Relaxed surfaces of GeAs (R3m)

Miller indices refer to the conventional cell with roughly a = 3.8 Å, c = 33.7 Å. A slab's termination, or an adsorbate's site, needn't be the most stable one. Unless it was free, the lattice is the bulk crystal's, which may come from another functional.

A (0001) slab (3 As and 3 Ge atoms), relaxed in RPBE with the first 3 atoms held:
6
Lattice="3.8022 0 0 -1.9011 3.2928 0 0 0 22.2692" pbc="T T F"
As 0 0 5.679
Ge 1.901 1.098 6.838
Ge 1.901 1.098 9.351
As 0 2.195 10.526
Ge 0 0 13.047
As 1.901 1.098 14.2

A (0001) slab with CO2H added as an adsorbate (9 As, 1 C, 9 Ge, 1 H and 2 O atoms), relaxed in RPBE with the first 9 atoms held:
22
Lattice="0 6.5856 0 -5.7033 3.2928 0 0 0 22.2692" pbc="T T F"
As 0 0 5.679
As -1.901 3.293 5.679
As -3.802 6.586 5.679
Ge -1.901 1.098 6.838
Ge -3.802 4.39 6.838
Ge 0 4.39 6.838
Ge -1.901 1.098 9.351
Ge -3.802 4.39 9.351
Ge 0 4.39 9.351
As -3.802 2.203 10.527
As -5.698 5.484 10.523
As -1.907 5.484 10.523
Ge -1.786 3.224 12.888
Ge -0.115 6.516 12.888
Ge -3.802 6.738 12.901
As -3.802 4.405 13.877
As -1.891 1.101 14.178
As -0.011 4.394 14.178
C -3.802 4.221 15.956
H -3.802 6.142 16.062
O -3.802 3.132 16.468
O -3.802 5.368 16.663

A (0001) slab with CO2H added as an adsorbate (9 As, 1 C, 9 Ge, 1 H and 2 O atoms), relaxed in RPBE with the first 9 atoms held:
22
Lattice="0 6.5856 0 -5.7033 3.2928 0 0 0 22.2692" pbc="T T F"
As 0 0 5.679
As -1.901 3.293 5.679
As -3.802 6.586 5.679
Ge -1.901 1.098 6.838
Ge -3.802 4.39 6.838
Ge 0 4.39 6.838
Ge -1.901 1.098 9.351
Ge -3.802 4.39 9.351
Ge 0 4.39 9.351
As -3.788 2.187 10.518
As 0 2.215 10.522
As -1.915 5.48 10.518
Ge -1.894 3.261 13.012
Ge -3.809 6.554 13.012
As 0 4.068 14.393
As -3.555 4.497 14.38
As -2.149 7.79 14.38
Ge 0 6.552 14.6
C 0 6.548 16.693
O 0 1.239 17.181
O 0 5.561 17.399
H 0 1.179 18.161

A (0001) slab with CO2H added as an adsorbate (9 As, 1 C, 9 Ge, 1 H and 2 O atoms), relaxed in RPBE with the first 9 atoms held:
22
Lattice="0 6.5856 0 -5.7033 3.2928 0 0 0 22.2692" pbc="T T F"
As 0 0 5.679
As -1.901 3.293 5.679
As -3.802 6.586 5.679
Ge -1.901 1.098 6.838
Ge -3.802 4.39 6.838
Ge 0 4.39 6.838
Ge -1.901 1.098 9.351
Ge -3.802 4.39 9.351
Ge 0 4.39 9.351
As -3.787 2.188 10.52
As 0 2.213 10.52
As -1.917 5.481 10.52
Ge -1.917 3.286 13.021
Ge -3.786 6.579 13.021
As 0 4.108 14.344
As -2.157 1.246 14.42
As -3.546 4.539 14.42
Ge 0 0.008 14.532
O 0 6.289 16.451
O 0 1.923 16.992
C 0 0.736 17.291
H 0 0.384 18.343

A (0001) slab with CO2H added as an adsorbate (9 As, 1 C, 9 Ge, 1 H and 2 O atoms), relaxed in RPBE with the first 9 atoms held:
22
Lattice="0 6.5856 0 -5.7033 3.2928 0 0 0 22.2692" pbc="T T F"
As 0 0 5.679
As -1.901 3.293 5.679
As -3.802 6.586 5.679
Ge -1.901 1.098 6.838
Ge -3.802 4.39 6.838
Ge 0 4.39 6.838
Ge -1.901 1.098 9.351
Ge -3.802 4.39 9.351
Ge 0 4.39 9.351
As -3.806 2.205 10.522
As -5.697 5.479 10.522
As -1.908 5.484 10.53
Ge -1.71 3.232 12.94
Ge -0.09 6.534 12.888
Ge -3.759 6.781 12.94
As -3.768 4.41 13.857
As -1.841 1.116 14.211
As -5.657 7.726 14.211
O -4.199 4.161 15.737
O -2.326 5.243 16.507
C -3.371 4.64 16.676
H -3.786 4.4 17.678

A (0001) slab (9 As and 9 Ge atoms), relaxed in RPBE with the first 9 atoms held:
18
Lattice="0 6.5856 0 -5.7033 3.2928 0 0 0 22.2692" pbc="T T F"
As 0 0 5.679
As -1.901 3.293 5.679
As -3.802 6.586 5.679
Ge -1.901 1.098 6.838
Ge -3.802 4.39 6.838
Ge 0 4.39 6.838
Ge -1.901 1.098 9.351
Ge -3.802 4.39 9.351
Ge 0 4.39 9.351
As -3.801 2.197 10.524
As 0 2.197 10.525
As -1.902 5.489 10.524
Ge -1.901 3.26 13.022
Ge -3.802 6.553 13.022
Ge 0 6.556 13.076
As 0 4.346 14.196
As -3.791 4.364 14.2
As -1.912 7.657 14.2
